Relaxed crystal structures

PbSn2O5 (Pbam), relaxed in r2SCAN:
{"group": "Pbam", "cell": {"a": 7.993, "b": 8.954, "c": 6.353}, "sites": [["Pb", "4g", 0.1448, 0.1588, 0], ["Sn", "4f", 0, 0.5, 0.2491], ["Sn", "4h", 0.3894, 0.3506, 0.5], ["O", "4e", 0, 0, 0.2976], ["O", "4g", 0.1557, 0.444, 0], ["O", "4h", 0.1474, 0.4171, 0.5], ["O", "8i", 0.3807, 0.2016, 0.2616]]}

HgGe2O5 (Pbam), relaxed in HSE06:
{"group": "Pbam", "cell": {"a": 7.483, "b": 8.172, "c": 5.777}, "sites": [["Hg", "4g", 0.1363, 0.1593, 0], ["Ge", "4f", 0, 0.5, 0.2483], ["Ge", "4h", 0.386, 0.3526, 0.5], ["O", "4e", 0, 0, 0.2971], ["O", "4g", 0.1495, 0.4378, 0], ["O", "4h", 0.1553, 0.4231, 0.5], ["O", "8i", 0.3902, 0.2033, 0.2657]]}

In2SnO5 (Cmcm), relaxed in r2SCAN:
{"group": "Cmcm", "cell": {"a": 4.019, "b": 10.726, "c": 10.5}, "sites": [["Sn", "4c", 0, 0.182, 0.25], ["In", "8f", 0, 0.1379, 0.5668], ["O", "4c", 0, 0.7451, 0.25], ["O", "8f", 0, 0.0503, 0.1158], ["O", "8f", 0, 0.2995, 0.0866]]}

In2SnO5 (Cmcm), relaxed in HSE06:
{"group": "Cmcm", "cell": {"a": 4.003, "b": 10.712, "c": 10.491}, "sites": [["Sn", "4c", 0, 0.1818, 0.25], ["In", "8f", 0, 0.1377, 0.5667], ["O", "4c", 0, 0.7451, 0.25], ["O", "8f", 0, 0.0505, 0.1157], ["O", "8f", 0, 0.2991, 0.0871]]}

PbGa2O5 (Cmcm), relaxed in HSE06:
{"group": "Cmcm", "cell": {"a": 3.718, "b": 10.086, "c": 10.589}, "sites": [["Pb", "4c", 0, 0.1831, 0.25], ["Ga", "8f", 0, 0.136, 0.5527], ["O", "4c", 0, 0.7803, 0.25], ["O", "8f", 0, 0.0431, 0.1075], ["O", "8f", 0, 0.3059, 0.0667]]}

PbGa2O5 (P21/c), relaxed in HSE06:
{"group": "P2_1/c", "cell": {"a": 5.347, "b": 10.92, "c": 7.405, "beta": 110.03}, "sites": [["Pb", "4e", 0.1476, 0.2396, 0.1666], ["Ga", "4e", 0.2086, 0.5583, 0.6847], ["Ga", "4e", 0.2382, 0.5294, 0.1788], ["O", "4e", 0.0255, 0.7192, 0.6285], ["O", "4e", 0.1034, 0.579, 0.9183], ["O", "4e", 0.1099, 0.5616, 0.386], ["O", "4e", 0.4112, 0.0935, 0.2379], ["O", "4e", 0.4311, 0.1206, 0.7239]]}

PbAl2O5 (Cmcm), relaxed in HSE06:
{"group": "Cmcm", "cell": {"a": 3.606, "b": 9.681, "c": 10.575}, "sites": [["Pb", "4c", 0, 0.1785, 0.25], ["Al", "8f", 0, 0.1384, 0.5463], ["O", "4c", 0, 0.7849, 0.25], ["O", "8f", 0, 0.0391, 0.1044], ["O", "8f", 0, 0.3082, 0.0608]]}

Zn2TeO5 (Cmcm), relaxed in r2SCAN:
{"group": "Cmcm", "cell": {"a": 3.802, "b": 10.365, "c": 10.004}, "sites": [["Te", "4c", 0, 0.1831, 0.25], ["Zn", "8f", 0, 0.1306, 0.5694], ["O", "4c", 0, 0.7172, 0.25], ["O", "8f", 0, 0.0569, 0.1157], ["O", "8f", 0, 0.3104, 0.1071]]}

Cd2TeO5 (Cmcm), relaxed in r2SCAN:
{"group": "Cmcm", "cell": {"a": 3.919, "b": 11.303, "c": 10.474}, "sites": [["Te", "4c", 0, 0.166, 0.25], ["Cd", "8f", 0, 0.138, 0.5722], ["O", "4c", 0, 0.6924, 0.25], ["O", "8f", 0, 0.0515, 0.1204], ["O", "8f", 0, 0.2853, 0.116]]}

PbGa2O5 (C2/c), relaxed in HSE06:
{"group": "C2/c", "cell": {"a": 9.945, "b": 5.359, "c": 7.267, "beta": 110.6}, "sites": [["Pb", "4a", 0, 0, 0], ["Ga", "8f", 0.3692, 0.0085, 0.2873], ["O", "4e", 0, 0.2222, 0.25], ["O", "8f", 0.3032, 0.6676, 0.8314], ["O", "8f", 0.418, 0.8574, 0.5578]]}
